Relaxed point defects in CdZn2S3 (Cc)

Each is one defect in a periodic cell, named by the atoms that it adds and removes. Nearby atoms may have rearranged, and its site needn't be the most stable one. Unless it was free, the lattice is the bulk crystal's, which may come from another functional.

W in place of one Cd atom (Cd7S24WZn16), loosely relaxed in r2SCAN:
48
Lattice="-5.607 5.9019 6.3856 -5.607 -5.9019 6.3856 7.9663 5.9019 6.3942" pbc="T T T"
S 0.077 1.125 2.358
Cd -1.08 -1.012 3.164
S -4.585 0.954 5.546
S -1.02 3.1 5.545
S -4.49 -2.937 5.603
S -1.052 -1.129 5.69
S 2.377 4.794 5.713
S -4.521 4.919 5.761
W -5.593 -4.873 6.412
Cd -2.19 1.018 6.399
Zn -5.602 2.898 6.401
Zn 1.188 2.905 6.401
Zn -2.243 4.928 6.383
Zn 4.601 4.936 6.413
S -2.108 -3.1 8.742
S -5.706 -0.968 8.74
S 1.281 2.801 8.746
S -2.316 4.934 8.734
S -5.5 2.793 8.752
S 4.472 4.931 8.769
S -2.118 1.114 8.931
S 1.249 7.015 8.904
Zn -6.713 -2.909 9.58
Cd -3.307 -1.031 9.569
Zn -6.716 0.972 9.583
Zn 0.1 0.977 9.625
Zn -3.31 3.003 9.596
Zn 3.466 2.995 9.607
Cd 0.08 4.87 9.568
Zn -3.319 6.88 9.567
Zn 3.465 6.876 9.597
S -6.821 0.957 11.927
S -3.208 3.09 11.948
S -3.459 6.861 11.906
S 0.177 8.998 11.949
S 0.141 0.962 12.003
S 0.133 4.798 12.097
Cd -4.427 1.025 12.762
Zn -7.839 2.885 12.774
Zn -1.007 2.883 12.785
Zn -4.432 4.911 12.784
Zn 2.343 4.915 12.789
Cd -1.055 6.935 12.754
S -4.527 4.938 15.127
S -0.942 2.804 15.151
S -0.965 7.015 15.281
Zn -5.522 3.004 15.979
Cd -2.132 4.876 15.989

W in place of one Cd atom (Cd7S24WZn16, charge -2, atomic moments summing to 1.6 μB), loosely relaxed in r2SCAN:
48
Lattice="-5.607 5.9019 6.3856 -5.607 -5.9019 6.3856 7.9663 5.9019 6.3942" pbc="T T T"
S 0.082 1.131 2.121
Cd -1.071 -0.882 3.18
Zn -1.089 2.891 3.159
S 2.101 0.947 5.5
S -0.992 3.083 5.541
S -4.441 -2.711 5.559
S -4.584 0.965 5.554
S -1.052 -1.17 5.726
S 2.4 4.797 5.721
S -4.463 4.716 5.769
W -5.277 -4.867 6.096
Cd -2.179 1.003 6.402
Zn -5.646 2.841 6.448
Zn 1.193 2.915 6.404
Zn -2.221 4.883 6.414
Zn 4.645 5.005 6.409
S 1.268 2.793 8.746
S -2.129 -3.111 8.78
S -5.74 -0.982 8.776
S -5.545 2.821 8.803
S -2.336 4.928 8.759
S 4.457 4.937 8.761
S -2.119 1.125 8.948
S 1.245 7.023 8.919
Zn -3.428 6.877 9.525
Cd -3.328 -1.019 9.576
Zn -6.727 0.975 9.604
Zn -3.347 2.997 9.612
Zn 3.452 2.99 9.604
Cd 0.068 4.868 9.578
Zn 3.472 6.885 9.605
Zn 0.102 0.974 9.695
S -6.862 0.939 11.949
S 0.285 0.975 12.034
S -3.192 3.076 11.96
S 0.149 9.007 11.959
S 0.111 4.786 12.105
Cd -1.099 6.928 12.742
Cd -4.451 1.015 12.759
Zn -0.969 2.827 12.809
Zn -7.872 2.86 12.819
Zn -4.436 4.885 12.787
Zn 2.312 4.977 12.828
S -4.558 4.938 15.127
S -0.968 2.836 15.172
S -0.967 7.024 15.273
Zn -5.541 3.007 15.997
Cd -2.175 4.924 16.021

W in place of one Cd atom (Cd7S24WZn16, charge -4, atomic moments summing to 1.8 μB), loosely relaxed in r2SCAN:
48
Lattice="-5.607 5.9019 6.3856 -5.607 -5.9019 6.3856 7.9663 5.9019 6.3942" pbc="T T T"
S 0.003 1.094 2.289
Cd -1.076 -0.994 3.207
S -4.631 -2.628 5.381
S -4.542 0.967 5.535
S -0.968 2.991 5.495
S -1.078 -1.294 5.681
S 2.46 4.767 5.662
S -4.353 4.659 5.984
W -5.244 -4.859 6.161
Zn 1.202 2.904 6.319
Cd -2.113 0.866 6.353
Zn -2.136 4.796 6.429
Zn 4.704 5.029 6.359
Zn -5.555 2.833 6.455
S 1.265 2.804 8.647
S -5.697 -1.005 8.711
S 4.495 5.039 8.692
S -2.081 -3.175 8.818
S -5.483 2.761 8.826
S -2.259 4.918 8.806
S -2.101 1.11 8.901
S 1.317 7.017 8.91
Zn -6.777 -2.972 9.491
Cd -3.279 -1.062 9.495
Zn 3.474 3.084 9.512
Zn -3.448 6.851 9.541
Zn -6.676 0.924 9.623
Zn -3.286 2.981 9.604
Cd 0.15 4.868 9.587
Zn 3.563 7.018 9.578
Zn 0.134 0.984 9.703
S -6.693 0.81 11.936
S -3.466 6.825 11.899
S 0.251 9.059 11.919
S -3.156 3.083 11.955
S 0.15 1.076 12.053
S 0.059 4.859 12.104
Cd -4.344 1.003 12.749
Zn -4.513 4.868 12.699
Cd -1.067 7.029 12.696
Zn 2.284 5.003 12.755
Zn -0.978 2.916 12.941
Zn -8.509 1.832 13.114
S -4.63 4.911 15.022
S -1.03 3.052 15.249
S -0.829 7.168 15.165
Zn -5.494 2.998 15.96
Cd -2.694 5.869 16.436

W in place of one Cd atom (Cd7S24WZn16, charge -3, atomic moments summing to 2.5 μB), loosely relaxed in r2SCAN:
48
Lattice="-5.607 5.9019 6.3856 -5.607 -5.9019 6.3856 7.9663 5.9019 6.3942" pbc="T T T"
S 0.037 1.099 2.351
Cd -1.081 -1.003 3.214
S -4.636 -2.614 5.392
S -4.547 0.981 5.535
S -0.982 2.994 5.505
S -1.088 -1.299 5.695
S 2.442 4.765 5.661
S -4.379 4.658 6.007
W -5.24 -4.842 6.191
Cd -2.113 0.865 6.335
Zn 1.191 2.898 6.318
Zn -2.156 4.794 6.422
Zn 4.689 5.021 6.362
Zn -5.576 2.83 6.465
S 1.256 2.81 8.648
S -5.698 -1.005 8.716
S 4.494 5.033 8.691
S -2.072 -3.161 8.814
S -5.485 2.761 8.83
S -2.24 4.907 8.802
S -2.119 1.1 8.888
S 1.311 7.016 8.902
Zn -6.784 -2.962 9.505
Cd -3.287 -1.069 9.497
Zn 3.47 3.08 9.52
Zn -3.386 6.847 9.538
Zn -6.676 0.925 9.619
Zn 0.112 0.975 9.649
Zn -3.287 2.983 9.602
Cd 0.158 4.871 9.595
Zn 3.564 7.014 9.57
S -6.677 0.797 11.936
S -3.161 3.089 11.948
S -3.47 6.823 11.898
S 0.234 9.045 11.928
S 0.117 1.056 12
S 0.065 4.854 12.105
Cd -4.328 1.014 12.745
Zn -4.518 4.867 12.709
Cd -1.074 7.006 12.68
Zn 2.285 5.023 12.76
Zn -0.976 2.909 12.93
Zn -8.471 1.852 13.088
S -4.597 4.917 15.041
S -0.824 7.176 15.146
S -1.027 3.044 15.237
Zn -5.484 3.005 15.966
Cd -2.659 5.889 16.454

W in place of one Cd atom (Cd7S24WZn16, charge -1, atomic moments summing to 2.5 μB), loosely relaxed in r2SCAN:
48
Lattice="-5.607 5.9019 6.3856 -5.607 -5.9019 6.3856 7.9663 5.9019 6.3942" pbc="T T T"
S 0.056 1.145 2.218
Cd -1.077 -0.929 3.141
S -0.992 3.083 5.542
S -4.46 -2.727 5.581
S -4.588 0.955 5.568
S -1.068 -1.16 5.681
S 2.378 4.784 5.715
S -4.421 4.635 5.789
W -5.21 -4.953 6.136
Cd -2.176 1.008 6.399
Zn 1.187 2.898 6.404
Zn -2.212 4.91 6.414
Zn 4.614 5.004 6.402
S -2.131 -3.109 8.769
S -5.713 -0.964 8.761
S -5.53 2.809 8.789
S 1.262 2.787 8.751
S -2.309 4.934 8.761
S 4.464 4.94 8.755
S -2.111 1.128 8.934
S 1.249 7.023 8.913
Zn -6.712 -2.95 9.548
Zn -3.399 6.873 9.514
Cd -3.311 -1.015 9.569
Zn -6.721 0.975 9.604
Zn -3.327 3.004 9.602
Zn 3.439 2.995 9.634
Cd 0.089 4.867 9.58
Zn 3.475 6.887 9.612
Zn 0.119 0.968 9.708
S -6.817 0.95 11.946
S -3.473 6.856 11.883
S 0.14 9.013 11.948
S 0.172 0.974 12.042
S -3.206 3.096 11.956
S 0.107 4.782 12.106
Cd -1.08 6.931 12.739
Cd -4.416 1.024 12.761
Zn -7.906 2.841 12.803
Zn -0.988 2.835 12.817
Zn -4.464 4.907 12.762
Zn 2.309 4.962 12.814
Zn 2.298 8.723 12.831
S -4.565 4.94 15.107
S -0.983 2.856 15.182
S -0.956 7.054 15.268
Zn -5.538 3.009 15.978
Cd -2.205 4.982 16.063

W in place of one Cd atom (Cd7S24WZn16, charge +1, atomic moments summing to 2.5 μB), loosely relaxed in r2SCAN:
48
Lattice="-5.607 5.9019 6.3856 -5.607 -5.9019 6.3856 7.9663 5.9019 6.3942" pbc="T T T"
S 0.072 1.146 2.321
Cd -1.076 -1.028 3.146
S 2.111 0.955 5.498
S -1.021 3.092 5.526
S -4.501 -2.833 5.623
S -4.577 0.955 5.557
S -1.054 -1.125 5.674
S 2.387 4.801 5.72
S -4.543 4.811 5.763
W -5.518 -4.889 6.335
Cd -2.184 1.018 6.416
Zn 1.189 2.917 6.388
Zn -2.213 4.912 6.394
Zn 4.597 4.883 6.441
S -2.115 -3.093 8.744
S 1.277 2.809 8.745
S -2.323 4.924 8.726
S -5.7 -0.932 8.755
S -5.485 2.792 8.759
S 4.474 4.938 8.785
S -2.101 1.111 8.948
S 1.247 7.017 8.903
Zn -6.718 -2.851 9.561
Cd -3.301 -1.021 9.58
Zn -6.724 0.994 9.595
Zn 0.116 0.975 9.588
Zn -3.292 2.992 9.613
Zn 3.455 2.999 9.582
Cd 0.077 4.882 9.564
Zn -3.288 6.874 9.559
Zn 3.45 6.877 9.611
S -6.841 0.952 11.936
S 0.161 0.945 12.02
S -3.184 3.08 11.96
S 0.158 8.975 11.95
S 0.13 4.805 12.092
Cd -1.097 6.921 12.749
Cd -4.43 1.025 12.761
Zn -7.802 2.891 12.792
Zn -0.991 2.916 12.816
Zn -4.435 4.894 12.773
Zn 2.316 4.987 12.823
Zn 2.318 8.721 12.818
S -4.533 4.929 15.124
S -0.943 2.802 15.165
S -0.978 7.019 15.29
Cd -2.143 4.876 15.947
Zn -5.527 2.994 15.979

W in place of one Cd atom (Cd7S24WZn16, charge +3, atomic moments summing to 0.8 μB), loosely relaxed in r2SCAN:
48
Lattice="-5.607 5.9019 6.3856 -5.607 -5.9019 6.3856 7.9663 5.9019 6.3942" pbc="T T T"
S 0.012 1.133 2.292
Cd -1.129 -1.123 3.193
S 2.094 0.956 5.488
S -1.046 3.091 5.524
S -4.493 -3.101 5.603
S -4.564 0.949 5.563
S -1.07 -1.122 5.691
S 2.403 4.797 5.722
S -4.531 5.104 5.752
Zn 1.177 2.929 6.348
W -5.63 -4.864 6.428
Cd -2.178 1.021 6.45
Zn -2.093 4.959 6.424
Zn 4.562 4.793 6.509
S -5.676 -0.957 8.745
S -5.452 2.805 8.74
S 1.269 2.822 8.71
S -2.326 4.913 8.715
S -2.128 -3.096 8.752
S 4.45 4.935 8.826
S 1.235 7.021 8.905
S -2.095 1.106 8.974
Zn 0.128 0.979 9.443
Zn 3.444 2.945 9.459
Cd 0.08 4.886 9.543
Zn -6.789 -2.782 9.589
Cd -3.284 -1.022 9.594
Zn -6.685 0.992 9.562
Zn -3.266 2.989 9.621
Zn -3.188 6.852 9.593
Zn 3.411 6.881 9.619
S -6.778 0.954 11.897
S 0.181 8.992 11.942
S -3.183 3.092 11.958
S 0.186 0.95 12.103
S 0.135 4.789 12.073
Cd -1.102 6.921 12.701
Cd -4.379 1.025 12.772
Zn -7.682 2.845 12.831
Zn -4.444 4.893 12.762
Zn 2.264 8.656 12.848
Zn -1.056 3.003 12.885
Zn 2.256 5.053 12.852
S -4.542 4.914 15.117
S -0.977 2.814 15.202
S -0.93 7.018 15.241
Cd -2.157 4.936 15.881
Zn -5.535 2.988 15.972

W in place of one Cd atom (Cd15S48WZn32, charge +2, atomic moments summing to 1.7 μB), relaxed in r2SCAN:
96
Lattice="4.4274 0 -12.7755 -13.5733 0 -0.0086 -6.7866 11.8039 -0.0043" pbc="T T T"
W -9.133 1.032 -12.763
Cd -2.329 1.026 -12.768
Zn -2.365 4.933 -12.759
Cd -12.55 6.947 -12.779
Cd -5.767 6.906 -12.775
Zn -5.665 2.865 -12.725
Zn 1.023 2.982 -12.706
Zn -9.208 4.972 -12.73
Zn -9.136 8.799 -12.74
Zn -2.424 8.759 -12.725
Zn -5.757 10.741 -12.717
Zn -12.461 10.853 -12.739
S -9.086 1.118 -10.462
S -5.654 2.815 -10.403
S 1.11 2.808 -10.391
S -2.474 4.943 -10.423
S -9.236 4.956 -10.415
S -9.042 8.702 -10.401
S -2.243 8.7 -10.408
S -12.632 10.818 -10.43
S -5.867 10.85 -10.405
S -12.467 7.009 -10.264
S -5.671 7.031 -10.262
S -2.298 1.118 -10.249
Zn -6.772 0.962 -9.58
Zn -10.307 3.089 -9.575
Cd -6.842 4.904 -9.573
Cd -0.098 4.894 -9.564
Zn -3.471 6.873 -9.551
Cd -3.503 10.708 -9.569
Cd -10.235 10.771 -9.564
Zn -0.097 0.981 -9.538
Zn -3.451 3.01 -9.544
Zn -10.265 6.9 -9.546
Zn -13.627 8.884 -9.547
Zn -6.857 8.894 -9.546
S -6.974 0.956 -7.268
S -10.136 3.07 -7.254
S -0.194 0.963 -7.209
S -3.386 3.1 -7.205
S -10.359 6.842 -7.216
S -3.57 6.881 -7.217
S -13.536 8.99 -7.218
S -6.752 9.001 -7.209
S -13.576 4.779 -7.06
S -6.785 4.797 -7.065
S -16.963 10.703 -7.082
S -10.196 10.68 -7.046
Cd -11.376 1.028 -6.408
Cd -4.579 1.024 -6.374
Zn -7.94 2.903 -6.395
Zn -1.196 2.905 -6.389
Zn -11.36 4.894 -6.391
Zn -4.574 4.938 -6.379
Cd -14.75 6.925 -6.397
Cd -7.967 6.932 -6.392
Zn -11.352 8.778 -6.361
Zn -4.567 8.809 -6.359
Zn -14.743 10.809 -6.402
Zn -7.975 10.812 -6.393
S -14.834 10.842 -4.06
S -7.837 2.789 -4.045
S -1.095 2.815 -4.027
S -11.462 4.911 -4.026
S -4.684 4.957 -4.036
S -11.264 8.679 -4.017
S -4.468 8.729 -3.999
S -8.075 10.823 -4.035
S -11.268 1.112 -3.883
S -14.685 7.031 -3.876
S -7.897 7.01 -3.87
S -4.476 1.114 -3.83
Zn -12.481 2.977 -3.275
Cd -5.684 10.797 -3.254
Zn -9.041 0.971 -3.213
Zn -2.252 0.971 -3.242
Zn -5.656 3.017 -3.182
Cd -9.051 4.854 -3.225
Cd -2.3 4.902 -3.224
Zn -12.478 6.861 -3.199
Zn -5.685 6.895 -3.196
Zn -15.839 8.927 -3.192
Zn -9.082 8.881 -3.203
Cd -12.454 10.76 -3.213
S -9.144 0.961 -0.86
S -12.461 2.921 -0.773
S -5.558 3.105 -0.824
S -12.581 6.837 -0.844
S -5.791 6.898 -0.843
S -15.767 9.018 -0.836
S -8.983 8.983 -0.842
S -2.18 0.971 -0.749
S -15.802 4.808 -0.703
S -9.02 4.768 -0.693
S -12.369 10.687 -0.682
S -19.278 10.881 -0.617

W in place of one Cd atom (Cd7S24WZn16, charge +4), relaxed in HSE06:
48
Lattice="-5.607 5.9019 6.3856 -5.607 -5.9019 6.3856 7.9663 5.9019 6.3942" pbc="T T T"
S 0.024 1.116 2.258
Cd -1.158 -1.184 3.21
S -1.044 3.062 5.525
S -4.566 -3.123 5.633
S -4.561 0.948 5.565
S -1.064 -1.099 5.686
S 2.383 4.804 5.707
S -4.578 5.118 5.793
Zn 1.181 2.924 6.334
W -5.63 -4.871 6.432
Cd -2.2 1.018 6.46
Zn 4.507 4.733 6.53
Zn -1.968 4.959 6.451
S -5.443 2.808 8.749
S 1.25 2.835 8.698
S -2.317 4.909 8.708
S -2.128 -3.086 8.771
S -5.652 -0.959 8.755
S 4.457 4.947 8.828
S 1.213 7.014 8.892
S -2.101 1.101 8.962
Zn 3.433 2.945 9.349
Zn 0.13 0.967 9.364
Cd 0.078 4.89 9.537
Zn -6.837 -2.713 9.615
Cd -3.271 -1.015 9.597
Zn -6.67 0.994 9.559
Zn -3.253 2.986 9.623
Zn -3.13 6.844 9.617
Zn 3.375 6.876 9.624
S -6.754 0.963 11.89
S -3.486 6.858 11.883
S 0.165 8.994 11.944
S -3.195 3.084 11.954
S 0.25 0.98 12.081
S 0.116 4.799 12.051
Cd -1.101 6.92 12.702
Cd -4.365 1.023 12.778
Zn -4.431 4.893 12.755
Zn -7.551 2.85 12.882
Zn -1.105 3.082 12.918
Zn 2.205 5.112 12.878
Zn 2.212 8.589 12.879
S -4.523 4.898 15.113
S -0.993 2.808 15.215
S -0.925 7.011 15.243
Cd -2.156 4.942 15.821
Zn -5.534 2.985 15.979

W in place of one Cd atom (Cd7S24WZn16, charge +3, atomic moments summing to 0.9 μB), relaxed in HSE06:
48
Lattice="-5.607 5.9019 6.3856 -5.607 -5.9019 6.3856 7.9663 5.9019 6.3942" pbc="T T T"
S 0.004 1.124 2.279
Cd -1.129 -1.128 3.195
S 2.113 0.957 5.497
S -1.048 3.084 5.528
S -4.506 -3.09 5.608
S -4.556 0.952 5.566
S -1.071 -1.117 5.686
S 2.393 4.804 5.716
S -4.536 5.093 5.754
W -5.625 -4.868 6.42
Cd -2.179 1.02 6.449
Zn 1.177 2.93 6.351
Zn -2.083 4.966 6.42
Zn 4.556 4.804 6.504
S -5.455 2.808 8.749
S 1.262 2.826 8.715
S -2.31 4.915 8.714
S -2.128 -3.092 8.759
S -5.659 -0.957 8.751
S 4.463 4.932 8.823
S 1.228 7.012 8.897
S -2.105 1.101 8.963
Zn 0.125 0.973 9.43
Zn 3.442 2.945 9.457
Cd 0.083 4.886 9.543
Zn -6.792 -2.776 9.59
Cd -3.279 -1.025 9.599
Zn -6.688 0.991 9.562
Zn -3.264 2.992 9.624
Zn -3.18 6.849 9.599
Zn 3.409 6.875 9.616
S -6.763 0.965 11.9
S 0.165 8.987 11.945
S -3.189 3.082 11.961
S 0.202 0.963 12.102
S 0.127 4.798 12.06
Cd -1.101 6.917 12.703
Cd -4.38 1.022 12.777
Zn -7.684 2.849 12.836
Zn -4.439 4.889 12.762
Zn -1.059 3.014 12.883
Zn 2.248 5.063 12.856
Zn 2.245 8.641 12.859
S -4.526 4.91 15.118
S -0.985 2.819 15.204
S -0.938 7.011 15.233
Cd -2.156 4.937 15.876
Zn -5.532 2.986 15.974

W in place of one Cd atom (Cd7S24WZn16, charge +2, atomic moments summing to 1.8 μB), loosely relaxed in HSE06:
48
Lattice="-5.607 5.9019 6.3856 -5.607 -5.9019 6.3856 7.9663 5.9019 6.3942" pbc="T T T"
S 0.044 1.11 2.326
Cd -1.117 -1.097 3.19
S -1.044 3.091 5.532
S -4.507 -2.996 5.614
S -4.571 0.963 5.568
S -1.07 -1.12 5.686
S 2.387 4.805 5.711
S -4.54 4.99 5.764
W -5.612 -4.873 6.409
Cd -2.187 1.02 6.427
Zn 1.181 2.921 6.37
Zn -2.152 4.96 6.402
Zn 4.567 4.842 6.478
S -2.124 -3.092 8.749
S -5.671 -0.964 8.743
S -5.47 2.811 8.747
S 1.268 2.816 8.729
S -2.31 4.921 8.719
S 4.465 4.928 8.812
S -2.101 1.102 8.945
S 1.239 7.01 8.898
Zn 0.122 0.974 9.536
Zn 3.447 2.951 9.52
Zn -6.759 -2.822 9.586
Cd -3.286 -1.022 9.586
Zn -6.694 0.985 9.56
Zn -3.275 2.99 9.61
Cd 0.083 4.881 9.552
Zn -3.244 6.86 9.575
Zn 3.431 6.878 9.621
S -6.783 0.962 11.902
S -3.479 6.859 11.888
S 0.166 8.99 11.947
S 0.162 0.965 12.038
S -3.192 3.081 11.957
S 0.133 4.799 12.074
Cd -1.081 6.922 12.72
Cd -4.399 1.024 12.771
Zn -7.747 2.857 12.81
Zn -4.435 4.895 12.772
Zn 2.302 4.984 12.822
Zn 2.303 8.742 12.826
Zn -1.038 2.972 12.854
S -4.525 4.922 15.125
S -0.968 2.821 15.191
S -0.948 7.007 15.249
Cd -2.15 4.92 15.918
Zn -5.529 2.991 15.974

W in place of one Cd atom (Cd7S24WZn16, charge +1, atomic moments summing to 2.5 μB), relaxed in HSE06:
48
Lattice="-5.607 5.9019 6.3856 -5.607 -5.9019 6.3856 7.9663 5.9019 6.3942" pbc="T T T"
S 0.076 1.14 2.288
Cd -1.069 -1.018 3.14
S -1.031 3.088 5.528
S -4.516 -2.841 5.635
S -4.566 0.959 5.562
S -1.052 -1.118 5.662
S 2.381 4.809 5.715
S -4.556 4.822 5.765
W -5.516 -4.89 6.325
Cd -2.182 1.015 6.414
Zn 1.182 2.921 6.386
Zn -2.219 4.916 6.392
Zn 4.599 4.889 6.435
S -2.121 -3.083 8.749
S 1.274 2.818 8.748
S -2.313 4.922 8.728
S -5.687 -0.937 8.76
S -5.497 2.799 8.765
S 4.489 4.938 8.782
S -2.1 1.105 8.937
S 1.243 7.01 8.897
Zn -6.711 -2.863 9.558
Cd -3.299 -1.018 9.586
Zn -6.73 0.992 9.597
Zn 0.123 0.972 9.587
Zn -3.295 2.987 9.611
Zn 3.457 3.001 9.59
Cd 0.078 4.884 9.567
Zn -3.291 6.875 9.556
Zn 3.452 6.876 9.611
S -6.833 0.962 11.941
S -3.477 6.862 11.889
S 0.186 0.944 12.02
S -3.19 3.067 11.961
S 0.149 8.965 11.955
S 0.118 4.809 12.087
Cd -4.433 1.022 12.768
Zn -7.81 2.903 12.793
Zn -0.99 2.908 12.812
Zn -4.43 4.892 12.772
Zn 2.309 4.99 12.824
Cd -1.098 6.918 12.76
Zn 2.312 8.723 12.82
S -4.519 4.923 15.125
S -0.942 2.806 15.166
S -0.99 7.009 15.292
Zn -5.528 2.992 15.983
Cd -2.143 4.872 15.955

W in place of one Cd atom (Cd7S24WZn16), relaxed in HSE06:
48
Lattice="-5.607 5.9019 6.3856 -5.607 -5.9019 6.3856 7.9663 5.9019 6.3942" pbc="T T T"
S 0.07 1.117 2.346
Cd -1.077 -1.009 3.163
S -1.028 3.094 5.543
S -4.497 -2.948 5.61
S -4.581 0.96 5.556
S -1.056 -1.124 5.683
S 2.369 4.801 5.707
S -4.526 4.93 5.759
W -5.597 -4.877 6.41
Cd -2.192 1.018 6.397
Zn -5.606 2.913 6.395
Zn 1.181 2.909 6.399
Zn -2.247 4.931 6.38
Zn 4.598 4.946 6.41
S -2.115 -3.095 8.747
S -5.69 -0.964 8.743
S -5.503 2.804 8.75
S -2.305 4.931 8.734
S 1.276 2.804 8.752
S 4.483 4.928 8.769
S -2.12 1.105 8.92
S 1.246 7.008 8.897
Zn -6.706 -2.91 9.574
Cd -3.304 -1.03 9.573
Zn -6.719 0.977 9.579
Zn 0.101 0.974 9.633
Zn -3.307 2.997 9.595
Zn 3.469 2.99 9.617
Cd 0.083 4.871 9.569
Zn -3.327 6.877 9.563
Zn 3.467 6.874 9.6
S -6.809 0.96 11.927
S -3.445 6.864 11.91
S 0.154 0.966 12.009
S -3.209 3.081 11.952
S 0.163 8.995 11.95
S 0.129 4.799 12.089
Cd -4.427 1.023 12.765
Zn -7.845 2.886 12.774
Zn -1.004 2.882 12.791
Zn -4.431 4.908 12.783
Zn 2.349 4.908 12.788
Cd -1.052 6.931 12.755
S -4.515 4.937 15.129
S -0.946 2.81 15.158
S -0.974 7.006 15.276
Zn -5.523 3.004 15.979
Cd -2.133 4.877 15.996

W in place of one Cd atom (Cd7S24WZn16, charge -2, atomic moments summing to 1.7 μB), loosely relaxed in HSE06:
48
Lattice="-5.607 5.9019 6.3856 -5.607 -5.9019 6.3856 7.9663 5.9019 6.3942" pbc="T T T"
S 0.036 1.113 2.182
Cd -1.108 -0.949 3.055
S -0.993 3.043 5.524
S -4.466 -2.815 5.603
S -1.081 -1.142 5.606
S -4.582 0.924 5.56
S 2.387 4.793 5.689
S -4.434 4.615 6.012
Zn -5.617 -0.983 6.434
Cd -2.189 0.993 6.403
Zn 1.194 2.892 6.363
Zn 4.626 4.985 6.447
Zn -5.655 2.764 6.504
Zn -2.198 4.844 6.457
S -2.133 -3.118 8.743
S 1.27 2.79 8.707
S -5.676 -1.013 8.781
S -2.252 4.932 8.81
S 4.43 4.937 8.776
S -2.084 1.115 8.924
S -5.5 2.786 8.867
S 1.271 7.002 8.901
Zn -6.78 -2.992 9.504
Cd -3.274 -1.016 9.549
Zn -3.444 6.87 9.475
Zn -6.688 0.927 9.617
Zn -3.285 2.991 9.61
Cd 0.153 4.851 9.586
Zn 3.537 6.968 9.575
Zn 0.199 0.945 9.725
Zn 3.434 2.799 9.683
S -3.454 6.846 11.857
S 0.179 9.033 11.912
S -6.839 0.914 11.964
S -3.2 3.056 11.969
S 0.136 1.004 12.067
S 0.144 4.75 12.094
W 2.561 0.904 12.431
Cd -1.039 6.92 12.593
Zn -4.47 4.883 12.707
Cd -4.435 1.006 12.763
Zn -7.867 2.876 12.771
Zn -1.005 2.868 12.959
S -4.619 4.908 15.013
S -0.791 7.128 15.062
S -1.064 3.043 15.284
Zn -5.51 3.003 15.944
Cd -2.499 5.644 16.343

W in place of one Cd atom (Cd7S24WZn16, charge -4, atomic moments summing to 2 μB), loosely relaxed in HSE06:
48
Lattice="-5.607 5.9019 6.3856 -5.607 -5.9019 6.3856 7.9663 5.9019 6.3942" pbc="T T T"
S -0.01 1.092 2.261
Cd -1.071 -0.997 3.204
S -4.652 -2.653 5.403
S -4.528 0.971 5.546
S -0.975 2.987 5.494
S -1.097 -1.312 5.674
S 2.453 4.763 5.652
S -4.373 4.669 5.993
W -5.235 -4.872 6.148
Zn 1.2 2.898 6.322
Cd -2.105 0.858 6.356
Zn -2.149 4.797 6.427
Zn 4.697 5.046 6.361
Zn -5.569 2.831 6.461
S -5.678 -1.011 8.714
S 1.259 2.806 8.659
S 4.512 5.04 8.697
S -2.082 -3.169 8.827
S -5.491 2.767 8.83
S -2.253 4.92 8.804
S -2.088 1.112 8.899
S 1.308 7.012 8.902
Zn -6.78 -2.97 9.488
Cd -3.272 -1.056 9.493
Zn 3.466 3.083 9.528
Zn -3.456 6.85 9.516
Zn -6.68 0.92 9.617
Zn -3.284 2.983 9.606
Cd 0.15 4.866 9.581
Zn 3.559 7.02 9.582
Zn 0.15 0.985 9.721
S -6.682 0.807 11.934
S -3.447 6.829 11.882
S 0.232 9.062 11.926
S -3.168 3.091 11.965
S 0.176 1.082 12.07
S 0.058 4.847 12.087
Zn -4.527 4.881 12.694
Cd -1.07 7.019 12.69
Cd -4.337 0.996 12.755
Zn 2.283 5.004 12.757
Zn -0.983 2.914 12.942
Zn -8.494 1.851 13.105
S -4.608 4.919 15.025
S -0.839 7.177 15.164
S -1.039 3.06 15.251
Zn -5.486 3.004 15.961
Cd -2.671 5.857 16.434

W in place of one Cd atom (Cd7S24WZn16, charge -3, atomic moments summing to 2.6 μB), relaxed in HSE06:
48
Lattice="-5.607 5.9019 6.3856 -5.607 -5.9019 6.3856 7.9663 5.9019 6.3942" pbc="T T T"
S 0.02 1.093 2.32
Cd -1.078 -1.003 3.208
S -4.651 -2.635 5.412
S -4.541 0.981 5.55
S -0.989 2.984 5.503
S -1.106 -1.304 5.684
S 2.441 4.772 5.655
S -4.401 4.672 6.021
W -5.249 -4.851 6.187
Cd -2.112 0.861 6.34
Zn 1.19 2.902 6.318
Zn -2.172 4.797 6.422
Zn 4.688 5.029 6.368
Zn -5.592 2.83 6.473
S -5.677 -1.006 8.723
S 1.257 2.817 8.655
S 4.502 5.036 8.703
S -2.075 -3.153 8.813
S -5.487 2.769 8.837
S -2.238 4.911 8.802
S -2.108 1.093 8.884
S 1.307 7.006 8.896
Zn -6.78 -2.965 9.499
Cd -3.277 -1.066 9.499
Zn 3.47 3.069 9.54
Zn -3.407 6.852 9.513
Zn -6.675 0.926 9.62
Zn -3.28 2.979 9.601
Cd 0.158 4.869 9.591
Zn 3.561 7.021 9.579
Zn 0.134 0.979 9.666
S -6.665 0.791 11.935
S -3.464 6.83 11.884
S 0.217 9.041 11.925
S 0.143 1.056 12.015
S -3.17 3.088 11.956
S 0.064 4.853 12.093
Zn -4.533 4.875 12.704
Cd -1.085 7.002 12.674
Cd -4.324 1.008 12.752
Zn 2.284 5.016 12.769
Zn -0.976 2.906 12.927
Zn -8.468 1.866 13.07
S -4.576 4.924 15.039
S -0.822 7.18 15.139
S -1.031 3.054 15.239
Zn -5.477 3.008 15.957
Cd -2.626 5.875 16.447
